Relaxed structures from a DFT study of these cases:
- interstitial H in Pt (Fm-3m)
- a neutral Pt vacancy in Pt (Fm-3m)
- H trapped at a vacancy in Pt (Fm-3m)
- H migration by the interstitial mechanism in Pt (Fm-3m)

They can include metastable forms, forms that only their symmetry keeps from distorting, and reference structures, such as a clean host or a free molecule. Many lattices were held, and may come from another functional. Learned potentials proposed many of the starting structures, and made any amorphous part.

A supercell (1 H and 108 Pt atoms), relaxed in r2SCAN:
109
Lattice="0 0 11.8328 11.8328 0 0 0 11.8328 0" pbc="T T T"
Pt 0.001 0.001 0.002
Pt 5.916 5.916 0.001
Pt 4 1.917 1.917
Pt 1.916 3.999 1.917
Pt 7.891 1.97 1.972
Pt 11.825 1.97 1.971
Pt 5.925 3.947 1.97
Pt 9.858 3.946 1.971
Pt 3.948 5.924 1.97
Pt 7.891 5.919 1.972
Pt 11.814 5.935 1.968
Pt 1.971 7.89 1.971
Pt 5.919 7.89 1.972
Pt 9.856 7.893 1.97
Pt 3.946 9.859 1.971
Pt 7.893 9.857 1.971
Pt 11.83 9.858 1.972
Pt 1.969 11.826 1.971
Pt 5.936 11.814 1.968
Pt 9.859 11.83 1.973
H 2.958 2.959 2.956
Pt 5.924 1.97 3.948
Pt 9.859 1.971 3.947
Pt 7.891 3.946 3.947
Pt 11.825 3.948 3.948
Pt 1.97 5.924 3.947
Pt 5.935 5.935 3.95
Pt 9.858 5.919 3.947
Pt 3.946 7.89 3.946
Pt 7.893 7.893 3.948
Pt 11.83 7.89 3.946
Pt 1.97 9.859 3.947
Pt 5.919 9.859 3.946
Pt 9.857 9.857 3.948
Pt 3.947 11.825 3.948
Pt 7.891 11.83 3.947
Pt 1.918 1.919 3.999
Pt 3.999 3.998 3.999
Pt 11.815 11.815 3.95
Pt 5.916 0.001 5.917
Pt 3.947 1.97 5.925
Pt 7.891 1.971 5.92
Pt 11.815 1.968 5.935
Pt 1.97 3.948 5.925
Pt 5.935 3.949 5.936
Pt 9.859 3.946 5.92
Pt 0.001 5.916 5.917
Pt 3.949 5.935 5.935
Pt 7.894 5.921 5.922
Pt 1.972 7.89 5.92
Pt 5.921 7.895 5.922
Pt 9.861 7.888 5.92
Pt 3.945 9.859 5.919
Pt 7.888 9.861 5.92
Pt 11.829 9.854 5.922
Pt 1.968 11.815 5.935
Pt 9.855 11.828 5.922
Pt 1.97 1.971 7.891
Pt 5.919 1.971 7.891
Pt 9.857 1.97 7.893
Pt 3.946 3.946 7.892
Pt 7.892 3.947 7.894
Pt 11.831 3.946 7.891
Pt 1.972 5.919 7.892
Pt 5.92 5.921 7.896
Pt 9.861 5.919 7.889
Pt 3.947 7.893 7.894
Pt 7.89 7.891 7.891
Pt 11.832 7.888 7.889
Pt 1.97 9.857 7.893
Pt 5.918 9.862 7.888
Pt 9.86 9.859 7.891
Pt 3.945 11.83 7.891
Pt 7.888 11.83 7.888
Pt 11.829 11.828 7.895
Pt 3.946 1.97 9.86
Pt 7.893 1.969 9.857
Pt 11.83 1.971 9.86
Pt 1.97 3.946 9.86
Pt 5.919 3.945 9.86
Pt 9.857 3.947 9.857
Pt 3.946 5.919 9.86
Pt 7.887 5.919 9.861
Pt 11.828 5.921 9.855
Pt 1.97 7.893 9.858
Pt 5.918 7.888 9.862
Pt 9.859 7.891 9.86
Pt 3.947 9.857 9.858
Pt 7.89 9.859 9.86
Pt 11.831 9.862 9.862
Pt 1.971 11.831 9.86
Pt 5.921 11.828 9.855
Pt 9.862 11.83 9.862
Pt 1.969 1.969 11.827
Pt 5.936 1.967 11.815
Pt 9.859 1.971 11.831
Pt 3.947 3.946 11.827
Pt 7.891 3.945 11.83
Pt 11.814 3.949 11.815
Pt 1.968 5.935 11.815
Pt 9.854 5.922 11.828
Pt 3.946 7.891 11.832
Pt 7.888 7.888 11.831
Pt 11.828 7.895 11.829
Pt 1.971 9.859 11.832
Pt 5.921 9.855 11.829
Pt 9.862 9.862 11.831
Pt 3.949 11.815 11.816
Pt 7.896 11.828 11.829

A supercell (1 H and 108 Pt atoms), relaxed in r2SCAN:
109
Lattice="0 0 11.8328 11.8328 0 0 0 11.8328 0" pbc="T T T"
Pt 7.889 -0.001 0
Pt 0 7.888 0
Pt 9.86 9.86 0
H 1.644 1.657 1.658
Pt 3.978 1.979 1.98
Pt 7.886 1.973 1.974
Pt 11.77 1.993 1.995
Pt 1.981 3.976 1.981
Pt 5.924 3.952 1.974
Pt 9.845 3.959 1.975
Pt 3.953 5.923 1.973
Pt 7.886 5.922 1.974
Pt 11.829 5.92 1.975
Pt 1.974 7.886 1.973
Pt 5.923 7.886 1.973
Pt 9.857 7.887 1.973
Pt 3.959 9.846 1.974
Pt 7.888 9.856 1.973
Pt 11.826 9.852 1.975
Pt 1.994 11.772 1.994
Pt 5.922 11.828 1.974
Pt 9.852 11.826 1.976
Pt 5.92 5.92 3.95
Pt 9.858 5.921 3.95
Pt 3.949 7.886 3.949
Pt 11.831 7.887 3.947
Pt 5.921 9.857 3.949
Pt 9.86 9.859 3.949
Pt 7.887 11.829 3.949
Pt 1.98 1.979 3.976
Pt 5.923 1.972 3.953
Pt 9.845 1.973 3.959
Pt 7.886 3.95 3.951
Pt 3.952 3.95 3.95
Pt 11.827 3.955 3.955
Pt 1.974 5.922 3.952
Pt 7.89 7.89 3.951
Pt 1.974 9.846 3.958
Pt 3.955 11.826 3.955
Pt 11.828 11.828 3.954
Pt 3.952 1.972 5.922
Pt 7.886 1.973 5.923
Pt 11.829 1.973 5.92
Pt 5.919 3.948 5.92
Pt 9.858 3.948 5.921
Pt 1.974 3.951 5.922
Pt 3.948 5.919 5.92
Pt 7.89 5.92 5.921
Pt 11.831 5.92 5.921
Pt 1.974 7.886 5.922
Pt 5.919 7.89 5.922
Pt 9.861 7.89 5.921
Pt 0 9.858 5.921
Pt 3.947 9.858 5.921
Pt 7.89 9.859 5.921
Pt 1.974 11.829 5.92
Pt 5.92 11.829 5.921
Pt 9.859 11.831 5.921
Pt 0 0 7.889
Pt 1.973 1.973 7.886
Pt 5.922 1.973 7.886
Pt 9.858 1.973 7.888
Pt 3.948 3.948 7.887
Pt 7.89 3.949 7.89
Pt 11.831 3.946 7.887
Pt 1.974 5.921 7.887
Pt 5.919 5.92 7.891
Pt 9.862 5.919 7.891
Pt -0.001 7.89 7.891
Pt 3.947 7.89 7.891
Pt 7.891 7.89 7.891
Pt 1.973 9.858 7.889
Pt 5.918 9.86 7.892
Pt 9.863 9.861 7.892
Pt 3.946 11.83 7.888
Pt 7.89 11.83 7.89
Pt 3.958 1.973 9.848
Pt 1.974 3.957 9.848
Pt 9.861 0.001 9.861
Pt 7.888 1.973 9.857
Pt 11.826 1.975 9.854
Pt 5.921 3.947 9.858
Pt 9.86 3.947 9.86
Pt 0 5.919 9.859
Pt 3.948 5.919 9.859
Pt 7.891 5.919 9.859
Pt 1.973 7.887 9.859
Pt 5.919 7.89 9.86
Pt 9.863 7.89 9.862
Pt 0.001 9.861 9.862
Pt 3.947 9.86 9.861
Pt 7.891 9.861 9.862
Pt 1.974 11.827 9.855
Pt 5.921 11.832 9.859
Pt 1.994 1.993 11.775
Pt 5.921 1.974 11.829
Pt 9.852 1.975 11.827
Pt 7.888 3.947 11.83
Pt 3.955 3.953 11.829
Pt 11.828 3.954 11.83
Pt 1.974 5.92 11.83
Pt 5.921 5.92 11.829
Pt 9.858 5.92 11.831
Pt 3.947 7.887 11.831
Pt 7.891 7.89 11.829
Pt 1.974 9.853 11.828
Pt 5.921 9.858 11.831
Pt 3.955 11.828 11.829
Pt 11.827 11.829 11.83

A supercell (1 H and 107 Pt atoms), relaxed in r2SCAN:
108
Lattice="0 0 11.8328 11.8328 0 0 0 11.8328 0" pbc="T T T"
Pt 3.932 0 -0.001
Pt 1.939 1.933 0.005
Pt 9.885 1.949 0.041
Pt 5.917 1.972 0.002
Pt 0.008 3.943 0.008
Pt 7.883 3.949 0
Pt 3.952 3.951 0.002
Pt 1.976 5.921 0.003
Pt 5.912 5.919 0.002
Pt 9.86 5.915 0.002
Pt -0.001 7.898 0
Pt 3.944 7.888 0.002
Pt 7.879 7.879 0.001
Pt 5.911 9.857 0.002
Pt 9.899 9.891 0.005
Pt 7.89 11.825 0.008
Pt 1.918 0.003 1.92
Pt 0.004 1.933 1.942
Pt 11.829 9.913 1.919
Pt 9.899 11.828 1.941
Pt 3.926 1.958 1.961
Pt 7.898 1.959 1.971
Pt 1.961 3.928 1.962
Pt 5.916 3.939 1.974
Pt 9.873 3.935 1.971
Pt 0.002 5.92 1.977
Pt 3.936 5.919 1.975
Pt 7.892 5.916 1.974
Pt 1.956 7.913 1.956
Pt 5.913 7.896 1.975
Pt 9.873 7.905 1.96
Pt 3.919 9.877 1.956
Pt 7.903 9.871 1.961
Pt 5.911 11.831 1.976
Pt 11.831 0 3.935
Pt 1.96 1.959 3.927
Pt 5.912 1.975 3.939
Pt 9.871 1.96 3.933
Pt 3.936 3.938 3.936
Pt 7.893 3.939 3.941
Pt 1.975 5.919 3.936
Pt 5.914 5.918 3.941
Pt 9.856 5.92 3.939
Pt 0.001 7.888 3.944
Pt 3.934 7.899 3.933
Pt 7.894 7.896 3.936
Pt 1.956 9.876 3.92
Pt 5.913 9.857 3.936
Pt 9.872 9.872 3.926
Pt 3.944 11.831 3.944
Pt 0.001 3.953 3.954
Pt 7.879 11.831 3.953
Pt 0.002 1.973 5.917
Pt 3.939 1.975 5.912
Pt 7.892 1.973 5.918
Pt 1.975 3.941 5.915
Pt 5.916 3.944 5.917
Pt 9.858 3.94 5.917
Pt 0.002 5.92 5.912
Pt 3.942 5.918 5.914
Pt 7.888 5.916 5.916
Pt 1.975 7.896 5.912
Pt 5.914 7.891 5.914
Pt 9.856 7.893 5.912
Pt 0.001 9.855 5.911
Pt 3.936 9.857 5.913
Pt 7.892 9.858 5.916
Pt 1.976 11.83 5.912
Pt 5.912 11.83 5.913
Pt 9.859 11.83 5.917
Pt 1.971 1.96 7.896
Pt 5.916 1.973 7.893
Pt 9.874 1.958 7.904
Pt 3.94 3.939 7.894
Pt 7.896 3.936 7.897
Pt 0.001 3.95 7.882
Pt 1.975 5.917 7.892
Pt 5.915 5.916 7.889
Pt 9.858 5.916 7.893
Pt 0.001 7.879 7.879
Pt 3.936 7.896 7.894
Pt 7.893 7.892 7.894
Pt 1.961 9.87 7.903
Pt 5.915 9.858 7.893
Pt 9.873 9.861 7.897
Pt 0.008 11.824 7.888
Pt 3.952 11.831 7.88
Pt 7.883 11.831 7.883
Pt 0.042 1.95 9.882
Pt 3.93 1.96 9.872
Pt 7.904 1.958 9.874
Pt 1.971 3.935 9.873
Pt 5.916 3.939 9.86
Pt 9.874 3.929 9.873
Pt 0.002 5.916 9.86
Pt 3.939 5.92 9.858
Pt 7.891 5.915 9.86
Pt 1.961 7.906 9.874
Pt 5.912 7.894 9.858
Pt 9.871 7.899 9.872
Pt 0.004 9.889 9.899
Pt 3.925 9.872 9.874
Pt 7.898 9.861 9.873
Pt 1.939 11.827 9.899
Pt 5.917 11.83 9.861
Pt 9.884 11.79 9.883
H 11.006 0.828 11.004
Pt 1.917 9.914 11.829
